Relaxed structures from a DFT study of interstitial H at the I2 stacking fault on (0001) in CdSe (P63mc)

They can include metastable forms and reference structures, such as a clean host or a free molecule. Learned potentials proposed many of the starting structures, and made any amorphous part.

A guest at one site (Cd96HSe96, charge +1), relaxed in r2SCAN:
193
Lattice="13.0197 -7.5169 0 0 15.0338 0 -2.1699 -1.2528 28.3137" pbc="T T T"
Cd 0.001 -0.001 0.05
Se 6.517 -3.762 2.641
Se 10.849 -3.74 2.641
Se 4.358 -0.008 2.641
Se 8.681 0 2.642
Se 10.835 3.747 2.64
Se 2.173 3.777 2.641
Se 6.505 3.755 2.642
Se 0.001 7.523 2.641
Se 4.341 7.516 2.642
Se 8.664 7.509 2.641
Se 2.186 11.264 2.641
Se 0.001 0 2.747
Cd 10.796 -6.233 3.492
Cd 4.351 -2.512 3.506
Cd 8.674 -2.499 3.517
Cd 10.848 1.243 3.516
Cd 2.226 1.284 3.492
Cd 6.52 1.255 3.517
Cd 0.001 5.023 3.506
Cd 4.348 5.018 3.517
Cd 8.67 5.005 3.506
Cd 2.173 8.76 3.517
Cd 6.501 8.772 3.516
Cd 0.001 12.464 3.492
Se 10.789 -6.229 6.192
Se 4.358 -2.516 6.174
Se 8.675 -2.503 6.182
Se 10.851 1.245 6.181
Se 2.234 1.288 6.192
Se 6.517 1.256 6.182
Se 0.001 5.03 6.174
Se 4.347 5.014 6.182
Se 8.664 5.001 6.174
Se 2.171 8.762 6.182
Se 6.505 8.773 6.182
Se 0.001 12.456 6.191
Cd 0.001 0 6.328
Cd 6.523 -3.766 7.078
Cd 10.857 -3.704 7.067
Cd 4.386 -0.034 7.067
Cd 8.681 0 7.065
Cd 10.8 3.736 7.066
Cd 2.165 3.813 7.066
Cd 6.499 3.751 7.078
Cd 0.001 7.53 7.078
Cd 4.341 7.517 7.065
Cd 8.637 7.483 7.066
Cd 2.222 11.253 7.067
Se 6.516 -3.761 9.735
Se 10.85 -3.713 9.724
Se 4.381 -0.023 9.724
Se 8.681 -0.001 9.724
Se 10.812 3.734 9.723
Se 2.172 3.804 9.723
Se 6.507 3.755 9.735
Se 0.001 7.521 9.735
Se 4.342 7.516 9.724
Se 8.641 7.494 9.723
Se 2.211 11.251 9.724
Se 0.002 -0.001 10.073
Cd 10.664 -6.157 10.645
Cd 8.664 -2.488 10.631
Cd 10.844 1.228 10.631
Cd 6.536 1.258 10.63
Cd 2.36 1.361 10.646
Cd 4.359 5.029 10.631
Cd 2.178 8.745 10.63
Cd 6.487 8.776 10.631
Cd 0.001 12.311 10.645
Cd 4.359 -2.517 10.651
Cd 0.001 5.031 10.651
Cd 8.664 5.001 10.65
H 0.004 -0.002 11.544
Se 10.835 -6.256 13.288
Se 4.348 -2.51 13.29
Se 8.682 -2.507 13.28
Se 2.186 1.261 13.289
Se 6.51 1.252 13.279
Se 10.851 1.253 13.279
Se 0.001 5.019 13.29
Se 4.34 5.01 13.28
Se 8.674 5.007 13.289
Se 2.171 8.77 13.279
Se 6.512 8.769 13.28
Se 0.001 12.51 13.288
Cd 8.664 -5.002 14.193
Cd 2.181 -1.259 14.166
Cd 6.518 -1.25 14.174
Cd 10.844 -1.249 14.175
Cd 0.001 2.516 14.166
Cd 4.358 2.515 14.194
Cd 8.68 2.497 14.173
Cd 2.178 6.268 14.174
Cd 6.504 6.267 14.173
Cd 10.841 6.258 14.165
Cd 0.001 10.002 14.193
Cd 4.341 10.014 14.175
Se 8.678 -5.011 16.834
Se 2.168 -1.253 16.813
Se 6.511 -1.253 16.823
Se 10.849 -1.254 16.823
Se 0 2.503 16.813
Se 4.343 2.507 16.836
Se 8.68 2.505 16.821
Se 2.171 6.264 16.823
Se 6.51 6.264 16.821
Se 10.852 6.264 16.813
Se 0 10.02 16.834
Se 4.339 10.021 16.823
Cd 6.506 -3.757 17.712
Cd 10.853 -3.759 17.708
Cd 0 -0.001 17.706
Cd 4.339 -0.005 17.706
Cd 8.68 0 17.711
Cd 2.166 3.759 17.706
Cd 6.516 3.761 17.714
Cd 10.847 3.76 17.706
Cd 0 7.512 17.712
Cd 4.341 7.516 17.711
Cd 8.681 7.513 17.706
Cd 2.172 11.277 17.708
Se 6.511 -3.76 20.364
Se 10.851 -3.762 20.362
Se -0.001 -0.001 20.358
Se 4.337 -0.003 20.359
Se 8.68 0.002 20.363
Se 2.166 3.756 20.359
Se 6.513 3.76 20.367
Se 10.85 3.761 20.36
Se 0 7.518 20.364
Se 4.343 7.515 20.363
Se 8.682 7.515 20.36
Se 2.168 11.277 20.362
Cd 8.681 -5.015 21.24
Cd 2.167 -1.252 21.243
Cd 6.509 -1.252 21.234
Cd 10.85 -1.255 21.235
Cd 0 2.501 21.243
Cd 4.34 2.505 21.231
Cd 8.684 2.507 21.244
Cd 2.171 6.262 21.234
Cd 6.514 6.266 21.244
Cd 10.851 6.264 21.242
Cd -0.002 10.025 21.24
Cd 4.338 10.022 21.235
Se 8.681 -5.019 23.899
Se 2.164 -1.25 23.901
Se 6.51 -1.253 23.891
Se 10.85 -1.255 23.892
Se 0 2.498 23.901
Se 4.341 2.506 23.889
Se 8.686 2.509 23.902
Se 2.17 6.263 23.891
Se 6.516 6.267 23.902
Se 10.85 6.264 23.901
Se -0.005 10.026 23.899
Se 4.339 10.023 23.892
Cd 6.51 -3.759 24.759
Cd 10.85 -3.759 24.762
Cd -0.006 -0.004 24.787
Cd 4.34 0 24.76
Cd 8.68 -0.001 24.76
Cd 2.171 3.757 24.76
Cd 6.509 3.757 24.762
Cd 10.851 3.765 24.787
Cd 0 7.517 24.759
Cd 4.34 7.516 24.76
Cd 8.686 7.514 24.787
Cd 2.17 11.275 24.762
Se 6.509 -3.758 27.422
Se 10.85 -3.758 27.425
Se 4.342 0 27.422
Se 8.68 -0.002 27.423
Se 2.172 3.759 27.422
Se 6.509 3.757 27.425
Se 0.001 7.515 27.421
Se 4.339 7.517 27.423
Se 2.172 11.274 27.425
Se -0.01 -0.007 27.454
Se 10.851 3.771 27.454
Se 8.692 7.51 27.454
Cd 8.678 -5.006 28.286
Cd 2.176 -1.254 28.286
Cd 6.51 -1.253 28.29
Cd 0.003 2.511 28.286
Cd 4.339 2.504 28.29
Cd 8.677 2.501 28.285
Cd -2.169 6.265 28.289
Cd 2.17 6.264 28.29
Cd 6.505 6.263 28.285
Cd 0.004 10.017 28.286
Cd 4.342 10.021 28.289

A guest at one site (Cd96HSe96, charge +1), relaxed in r2SCAN:
193
Lattice="13.0197 -7.5169 0 0 15.0338 0 -2.1699 -1.2528 28.3137" pbc="T T T"
Cd 0.007 0.003 0.013
Cd 4.334 0.003 0.011
Cd 2.17 3.751 0.011
Se 6.512 -3.76 2.647
Se 10.848 -3.758 2.65
Se 8.682 -0.001 2.648
Se 6.512 3.759 2.649
Se 10.847 3.757 2.647
Se 0 7.519 2.647
Se 4.34 7.518 2.648
Se 8.678 7.515 2.647
Se 2.17 11.273 2.65
Se 0.011 0.006 2.68
Se 4.329 0.006 2.678
Se 2.17 3.746 2.678
Cd 10.843 -6.263 3.509
Cd 4.342 -2.512 3.51
Cd 8.678 -2.505 3.516
Cd 6.516 1.254 3.51
Cd 10.85 1.253 3.516
Cd -0.004 5.016 3.51
Cd 4.344 5.015 3.51
Cd 8.681 5.012 3.516
Cd 2.17 8.768 3.516
Cd 6.51 8.769 3.516
Cd -0.002 12.522 3.509
Cd 2.17 1.253 3.587
Se 10.832 -6.256 6.178
Se 4.342 -2.526 6.178
Se 8.674 -2.503 6.181
Se 6.528 1.261 6.178
Se 10.85 1.252 6.181
Se -0.016 5.022 6.178
Se 4.356 5.022 6.179
Se 8.686 5.014 6.181
Se 2.17 8.762 6.181
Se 6.51 8.769 6.181
Se -0.002 12.508 6.178
Se 2.17 1.253 6.283
Cd 10.84 -3.753 7.046
Cd -0.055 -0.032 7.027
Cd 4.395 -0.032 7.028
Cd 2.17 3.822 7.028
Cd 6.52 3.764 7.046
Cd 2.17 11.264 7.046
Cd 6.516 -3.766 7.057
Cd 8.689 -0.003 7.056
Cd 10.843 3.751 7.056
Cd -0.003 7.526 7.056
Cd 4.342 7.526 7.056
Cd 8.67 7.514 7.056
Se 6.514 -3.762 9.722
Se 10.831 -3.748 9.714
Se -0.062 -0.036 9.725
Se 4.402 -0.036 9.725
Se 8.684 -0.002 9.721
Se 2.17 3.829 9.726
Se 6.528 3.769 9.714
Se 10.846 3.755 9.722
Se -0.001 7.522 9.722
Se 4.341 7.521 9.721
Se 8.675 7.515 9.722
Se 2.17 11.253 9.714
Cd 2.17 1.252 9.858
Cd 10.808 -6.229 10.602
Cd 4.33 -2.56 10.603
Cd 8.664 -2.497 10.614
Cd 6.551 1.288 10.602
Cd 10.85 1.252 10.602
Cd -0.051 5.029 10.603
Cd 4.391 5.029 10.603
Cd 8.695 5.02 10.614
Cd 2.17 8.752 10.614
Cd 6.51 8.769 10.602
Cd 0.01 12.474 10.602
Se 10.811 -6.282 13.258
Se 4.374 -2.531 13.258
Se 8.684 -2.508 13.269
Se 6.549 1.235 13.258
Se 10.85 1.253 13.26
Se 8.676 5.009 13.27
Se -0.004 5.053 13.258
Se 4.344 5.053 13.258
Se 2.17 8.773 13.269
Se 6.51 8.769 13.26
Se -0.034 12.503 13.258
Se 2.17 1.253 13.619
Cd 8.655 -5.005 14.169
Cd 2.17 -1.471 14.193
Cd 6.526 -1.262 14.181
Cd 10.832 -1.235 14.169
Cd 8.705 2.512 14.169
Cd -0.189 2.614 14.194
Cd 4.529 2.614 14.195
Cd 2.17 6.282 14.18
Cd 6.528 6.282 14.169
Cd 10.834 6.254 14.18
Cd -0.006 9.997 14.169
Cd 4.347 9.997 14.169
H 2.17 1.252 15.09
Se 8.68 -5.011 16.817
Se 2.17 -1.272 16.834
Se 6.516 -1.257 16.822
Se 10.85 -1.254 16.818
Se -0.015 2.514 16.834
Se 4.356 2.515 16.834
Se 8.68 2.506 16.818
Se 2.17 6.271 16.822
Se 6.511 6.263 16.818
Se 10.844 6.26 16.821
Se 0.001 10.022 16.817
Se 4.34 10.022 16.818
Cd 6.51 -3.765 17.714
Cd 10.831 -3.748 17.736
Cd -0.011 -0.008 17.709
Cd 4.352 -0.007 17.709
Cd 8.685 0.003 17.713
Cd 2.17 3.772 17.709
Cd 6.529 3.769 17.737
Cd 10.851 3.752 17.712
Cd -0.006 7.52 17.714
Cd 4.346 7.519 17.713
Cd 8.675 7.52 17.712
Cd 2.17 11.253 17.736
Se 6.509 -3.759 20.363
Se 10.846 -3.757 20.378
Se 0.002 0.001 20.357
Se 4.338 0.001 20.357
Se 8.679 0.001 20.363
Se 2.17 3.756 20.357
Se 6.514 3.76 20.379
Se 10.853 3.759 20.362
Se 0 7.516 20.363
Se 4.341 7.515 20.363
Se 8.682 7.518 20.362
Se 2.17 11.271 20.378
Cd 2.17 -1.252 21.245
Cd 6.509 -1.252 21.244
Cd 0.001 2.505 21.245
Cd 4.339 2.504 21.247
Cd 2.17 6.262 21.244
Cd 10.851 6.264 21.245
Cd 8.675 -5.013 21.253
Cd 10.848 -1.248 21.251
Cd 8.687 2.505 21.251
Cd 6.513 6.27 21.251
Cd -0.004 10.019 21.253
Cd 4.344 10.018 21.251
Se 8.681 -5.013 23.906
Se 2.169 -1.252 23.898
Se 6.507 -1.251 23.897
Se 10.85 -1.255 23.903
Se 0.001 2.503 23.899
Se 4.337 2.504 23.9
Se 8.684 2.506 23.903
Se 2.17 6.26 23.898
Se 6.513 6.266 23.903
Se 10.852 6.265 23.898
Se -0.001 10.024 23.906
Se 4.339 10.023 23.903
Cd 6.51 -3.757 24.774
Cd 10.853 -3.761 24.78
Cd 0 -0.001 24.78
Cd 4.337 -0.001 24.781
Cd 8.678 -0.001 24.774
Cd 2.168 3.756 24.781
Cd 6.509 3.758 24.77
Cd 10.851 3.762 24.784
Cd 0.001 7.516 24.774
Cd 4.339 7.515 24.774
Cd 8.684 7.515 24.784
Cd 2.17 11.278 24.78
Se 6.51 -3.759 27.431
Se 10.856 -3.763 27.439
Se 0 0 27.44
Se 4.334 -0.003 27.439
Se 8.679 -0.001 27.431
Se 2.164 3.754 27.439
Se 6.509 3.758 27.429
Se 10.85 3.765 27.442
Se 0 7.517 27.431
Se 4.339 7.516 27.431
Se 8.686 7.513 27.442
Se 2.17 11.282 27.439
Cd 8.68 -5.011 28.301
Cd 6.51 -1.253 28.3
Cd 4.341 2.506 28.3
Cd 8.679 2.505 28.298
Cd -2.17 6.264 28.299
Cd 2.17 6.263 28.3
Cd 6.509 6.263 28.299
Cd 0.001 10.022 28.301
Cd 4.34 10.022 28.298

A guest at one site (Cd96HSe96, charge +1), relaxed in r2SCAN:
193
Lattice="13.0197 -7.5169 0 0 15.0338 0 -2.1699 -1.2528 28.3137" pbc="T T T"
Cd 6.507 -3.755 0.011
Cd 10.844 -3.758 0.012
Cd 4.34 0.001 0.009
Cd 8.676 0.003 0.006
Cd 13.013 0.003 0.015
Cd 2.167 3.76 0.008
Cd 6.508 3.758 0.014
Cd 10.845 3.759 0.003
Cd 4.336 7.517 0.008
Cd 8.679 7.515 0.007
Cd 13.015 7.515 0.013
Cd 2.165 11.279 0.013
Se 6.508 -3.758 2.665
Se 10.849 -3.759 2.666
Se -0.001 -0.001 2.667
Se 4.34 0 2.664
Se 8.678 0.001 2.662
Se 2.169 3.758 2.664
Se 6.509 3.758 2.668
Se 10.848 3.759 2.659
Se -0.001 7.516 2.668
Se 4.339 7.516 2.664
Se 8.679 7.515 2.662
Se 2.169 11.277 2.666
Cd 10.847 -6.266 3.536
Cd 4.339 -2.504 3.54
Cd 8.678 -2.505 3.534
Cd 2.17 1.253 3.538
Cd 6.509 1.252 3.541
Cd 10.848 1.255 3.534
Cd 0 5.01 3.54
Cd 4.338 5.011 3.54
Cd 8.68 5.011 3.539
Cd 2.17 8.77 3.536
Cd 6.51 8.769 3.536
Cd -0.003 12.526 3.539
Se 10.849 -6.267 6.196
Se 4.341 -2.507 6.2
Se 8.68 -2.51 6.194
Se 2.172 1.252 6.199
Se 6.511 1.252 6.202
Se 10.853 1.254 6.193
Se 0.002 5.009 6.2
Se 4.341 5.009 6.2
Se 8.681 5.01 6.199
Se 2.172 8.77 6.196
Se 6.512 8.769 6.196
Se 0 12.525 6.198
Cd 6.51 -3.76 7.067
Cd 10.85 -3.762 7.062
Cd 0 -0.002 7.059
Cd 4.34 -0.003 7.069
Cd 8.686 -0.004 7.053
Cd 2.171 3.757 7.069
Cd 6.512 3.758 7.068
Cd 10.85 3.757 7.069
Cd 0.002 7.517 7.062
Cd 4.342 7.517 7.06
Cd 8.68 7.515 7.067
Cd 2.171 11.274 7.067
Se 6.513 -3.759 9.732
Se 10.852 -3.767 9.727
Se -0.003 -0.006 9.725
Se 4.343 -0.003 9.736
Se 8.698 -0.012 9.717
Se 2.174 3.755 9.736
Se 6.513 3.756 9.736
Se 10.851 3.755 9.734
Se 0.008 7.518 9.727
Se 4.342 7.522 9.725
Se 8.68 7.514 9.732
Se 2.172 11.275 9.732
Cd 10.85 -6.27 10.594
Cd 4.342 -2.51 10.595
Cd 8.686 -2.511 10.591
Cd 2.163 1.244 10.579
Cd 6.532 1.24 10.562
Cd 10.857 1.249 10.592
Cd -0.002 5.012 10.575
Cd 4.344 5.02 10.579
Cd 8.684 5.011 10.596
Cd 2.174 8.771 10.594
Cd 6.512 8.77 10.592
Cd 0.001 12.525 10.592
Se 6.557 1.225 13.235
Se -0.018 5.021 13.249
Se 10.854 -6.27 13.263
Se 4.341 -2.517 13.265
Se 8.689 -2.514 13.258
Se 2.154 1.239 13.258
Se 10.861 1.248 13.258
Se 4.343 5.031 13.258
Se 8.689 5.015 13.266
Se 2.177 8.768 13.263
Se 6.509 8.766 13.259
Se 0.002 12.53 13.259
Cd 4.359 2.494 13.92
Cd 8.681 -5.018 14.119
Cd 2.175 -1.273 14.132
Cd 6.514 -1.28 14.124
Cd 10.836 -1.246 14.15
Cd -0.007 2.527 14.095
Cd 8.704 2.514 14.124
Cd 2.147 6.258 14.095
Cd 6.529 6.269 14.132
Cd 10.86 6.263 14.145
Cd 0.006 10.024 14.119
Cd 4.346 10.013 14.145
Se 4.693 2.301 16.657
Se 8.648 -5.037 16.784
Se 2.149 -1.255 16.801
Se 6.554 -1.287 16.792
Se 10.87 -1.266 16.813
Se -0.062 2.472 16.782
Se 8.731 2.483 16.792
Se 2.167 6.333 16.782
Se 6.5 6.281 16.801
Se 10.85 6.274 16.809
Se 4.331 10.016 16.809
Se 0.005 10.061 16.784
H 3.49 2.995 17.14
Cd 6.503 -3.785 17.703
Cd 10.769 -3.776 17.688
Cd -0.009 -0.027 17.75
Cd 8.705 -0.016 17.711
Cd 10.868 3.776 17.703
Cd 4.358 7.537 17.75
Cd 8.683 7.513 17.707
Cd -0.026 7.594 17.688
Cd 2.174 11.273 17.707
Cd 4.357 -0.2 17.751
Cd 6.691 3.842 17.752
Cd 1.523 4.131 17.958
Se 10.849 -3.756 20.345
Se -0.003 7.515 20.344
Se 6.509 -3.761 20.354
Se -0.003 0.003 20.386
Se 4.332 -0.018 20.371
Se 8.675 0.002 20.359
Se 2.148 3.77 20.434
Se 6.521 3.773 20.371
Se 10.85 3.759 20.354
Se 4.335 7.517 20.386
Se 8.68 7.519 20.358
Se 2.167 11.272 20.358
Cd 8.679 -5.009 21.25
Cd 10.845 -1.251 21.246
Cd 4.375 2.484 21.231
Cd -0.004 10.02 21.249
Cd 2.154 -1.271 21.273
Cd 6.521 -1.265 21.259
Cd -0.044 2.492 21.304
Cd 8.695 2.501 21.259
Cd 2.159 6.307 21.304
Cd 6.517 6.285 21.273
Cd 10.84 6.258 21.257
Cd 4.34 10.033 21.257
Se 8.674 -5.009 23.899
Se 2.165 -1.252 23.915
Se 10.847 -1.252 23.895
Se 6.505 -1.25 23.904
Se -0.014 2.505 23.937
Se 4.329 2.511 23.877
Se 8.674 2.506 23.904
Se 2.163 6.275 23.937
Se 6.506 6.267 23.915
Se 10.842 6.264 23.905
Se -0.006 10.025 23.899
Se 4.335 10.028 23.905
Cd 6.506 -3.756 24.791
Cd 10.831 -3.75 24.802
Cd -0.01 -0.01 24.802
Cd 4.337 0.007 24.786
Cd 8.679 -0.001 24.787
Cd 2.166 3.76 24.794
Cd 6.501 3.756 24.785
Cd 10.845 3.759 24.79
Cd -0.018 7.527 24.802
Cd 4.342 7.529 24.802
Cd 8.678 7.523 24.795
Cd 2.163 11.272 24.794
Se 6.507 -3.757 27.442
Se 10.844 -3.756 27.449
Se 4.337 0.004 27.437
Se 8.677 0 27.438
Se 2.169 3.758 27.443
Se 6.504 3.757 27.436
Se 10.846 3.759 27.441
Se -0.006 7.519 27.45
Se 4.338 7.519 27.45
Se 8.678 7.519 27.445
Se 2.166 11.276 27.444
Se -0.004 -0.001 27.451

A guest at one site (Cd96HSe96, charge +1), relaxed in r2SCAN:
193
Lattice="13.0197 -7.5169 0 0 15.0338 0 -2.1699 -1.2528 28.3137" pbc="T T T"
H 1.498 -0.862 2.021
Se 0.298 -0.171 2.519
Se 10.876 -3.707 2.624
Se 8.691 0.015 2.635
Se 10.823 3.739 2.639
Se 2.174 3.794 2.639
Se 4.334 7.502 2.635
Se 8.65 7.47 2.624
Se 6.53 -3.769 2.657
Se 4.374 -0.007 2.657
Se 6.513 3.758 2.654
Se 0.004 7.516 2.654
Se 2.194 11.251 2.657
Cd 8.674 -2.462 3.529
Cd 6.538 1.258 3.546
Cd 4.358 5.015 3.55
Cd 2.181 8.745 3.546
Cd 6.471 8.755 3.53
Cd 4.363 -2.518 3.555
Cd 10.857 1.237 3.55
Cd 2.33 1.374 3.624
Cd 0.032 5.038 3.589
Cd 8.674 4.972 3.589
Cd -0.024 12.332 3.624
Cd 10.338 -5.967 3.74
Se 10.863 -6.271 6.249
Se 4.35 -2.51 6.204
Se 8.694 -2.518 6.186
Se 6.528 1.248 6.199
Se 10.86 1.244 6.202
Se 2.197 1.265 6.238
Se 0.01 5.007 6.226
Se 4.354 5.008 6.201
Se 8.689 5.007 6.226
Se 2.184 8.758 6.199
Se 6.528 8.766 6.186
Se 0.004 12.5 6.237
Cd 6.521 -3.764 7.087
Cd 10.856 -3.736 7.131
Cd 0.051 -0.029 7.09
Cd 4.376 -0.012 7.106
Cd 8.693 -0.013 7.091
Cd 6.513 3.747 7.102
Cd 10.84 3.732 7.126
Cd 2.19 3.782 7.125
Cd 0.012 7.522 7.102
Cd 4.358 7.514 7.092
Cd 8.664 7.502 7.131
Cd 2.2 11.252 7.106
Se 6.518 -3.762 9.737
Se 0.003 0 9.734
Se 8.685 -0.005 9.741
Se 0.007 7.518 9.75
Se 4.347 7.517 9.741
Se 10.855 -3.758 9.767
Se 4.347 -0.004 9.751
Se 2.178 3.76 9.766
Se 6.513 3.754 9.75
Se 10.853 3.753 9.766
Se 8.683 7.514 9.767
Se 2.178 11.273 9.751
Cd 10.856 -6.267 10.639
Cd 4.351 -2.511 10.631
Cd 8.677 -2.505 10.637
Cd 2.176 1.248 10.629
Cd 6.519 1.249 10.632
Cd 10.853 1.243 10.637
Cd 0.008 5.018 10.642
Cd 4.351 5.016 10.638
Cd 8.679 5.003 10.643
Cd 2.179 8.767 10.632
Cd 6.508 8.773 10.637
Cd 0.008 12.528 10.63
Se 10.856 -6.267 13.286
Se 4.345 -2.507 13.28
Se 8.682 -2.507 13.285
Se 2.173 1.25 13.278
Se 6.515 1.251 13.282
Se 10.852 1.251 13.286
Se 0.004 5.011 13.289
Se 4.345 5.013 13.286
Se 8.683 5.01 13.291
Se 2.174 8.77 13.282
Se 6.513 8.77 13.285
Se 0.005 12.529 13.28
Cd 8.684 -5.013 14.164
Cd 2.175 -1.254 14.162
Cd 6.512 -1.253 14.163
Cd 10.852 -1.254 14.165
Cd 0.007 2.504 14.164
Cd 4.344 2.505 14.157
Cd 8.683 2.504 14.166
Cd 2.175 6.266 14.164
Cd 6.514 6.266 14.168
Cd 10.855 6.261 14.166
Cd 0.003 10.023 14.159
Cd 4.343 10.023 14.163
Se 8.682 -5.013 16.818
Se 2.171 -1.251 16.816
Se 6.511 -1.252 16.817
Se 10.851 -1.252 16.818
Se 0.003 2.504 16.818
Se 4.341 2.506 16.812
Se 8.682 2.507 16.82
Se 2.172 6.266 16.818
Se 6.512 6.267 16.822
Se 10.852 6.265 16.82
Se 0 10.025 16.814
Se 4.341 10.024 16.817
Cd 6.512 -3.758 17.692
Cd 10.852 -3.758 17.691
Cd 0.002 -0.001 17.697
Cd 4.341 0.001 17.691
Cd 8.68 0 17.693
Cd 2.173 3.76 17.691
Cd 6.51 3.759 17.69
Cd 10.852 3.76 17.698
Cd 0.001 7.519 17.691
Cd 4.341 7.519 17.694
Cd 8.683 7.517 17.7
Cd 2.171 11.276 17.69
Se 2.169 11.278 20.35
Se 6.507 -3.755 20.353
Se 10.85 -3.756 20.351
Se -0.001 0.001 20.358
Se 4.34 0.003 20.351
Se 8.679 0.001 20.352
Se 2.171 3.762 20.351
Se 6.508 3.76 20.351
Se 10.85 3.762 20.359
Se 0 7.519 20.351
Se 4.337 7.521 20.354
Se 8.681 7.518 20.362
Cd 8.678 -5.005 21.217
Cd 2.172 -1.252 21.218
Cd 10.85 -1.25 21.218
Cd 6.509 -1.25 21.221
Cd 0.001 2.51 21.217
Cd 4.339 2.508 21.219
Cd 8.678 2.506 21.217
Cd 2.168 6.266 21.221
Cd 6.505 6.265 21.216
Cd 10.851 6.266 21.233
Cd 0.002 10.024 21.219
Cd 4.337 10.027 21.222
Se 8.676 -4.997 23.884
Se 2.175 -1.255 23.884
Se 6.507 -1.247 23.886
Se 10.847 -1.248 23.883
Se -0.002 2.515 23.882
Se 4.336 2.508 23.883
Se 8.672 2.505 23.882
Se 2.165 6.266 23.886
Se 6.497 6.263 23.883
Se 10.851 6.266 23.904
Se 0.006 10.023 23.884
Se 4.334 10.028 23.887
Cd 6.501 -3.751 24.749
Cd 10.849 -3.751 24.749
Cd 0.015 0.012 24.734
Cd 10.848 3.743 24.734
Cd 6.504 3.758 24.749
Cd 4.331 7.524 24.748
Cd 8.665 7.527 24.714
Cd 4.339 0.005 24.751
Cd 8.679 0.001 24.751
Cd 2.17 3.762 24.751
Cd -0.004 7.518 24.751
Cd 2.168 11.279 24.765
Se 10.849 -3.75 27.42
Se 6.488 -3.745 27.419
Se 0.017 0.012 27.41
Se 4.338 0.011 27.419
Se 8.681 0.002 27.419
Se 10.849 3.74 27.409
Se 2.171 3.758 27.419
Se 6.504 3.758 27.42
Se -0.009 7.515 27.419
Se 4.319 7.531 27.418
Se 8.628 7.549 27.399
Se 2.16 11.283 27.435
Cd 10.809 6.289 28.062
Cd 4.329 -5.003 28.306
Cd 8.666 -4.978 28.253
Cd 2.186 -1.246 28.299
Cd 6.508 -1.239 28.284
Cd 10.845 -1.248 28.303
Cd -0.001 2.516 28.281
Cd 4.335 2.51 28.303
Cd 8.671 2.504 28.281
Cd 2.158 6.261 28.284
Cd 6.476 6.263 28.252
Cd 0.004 10.008 28.299
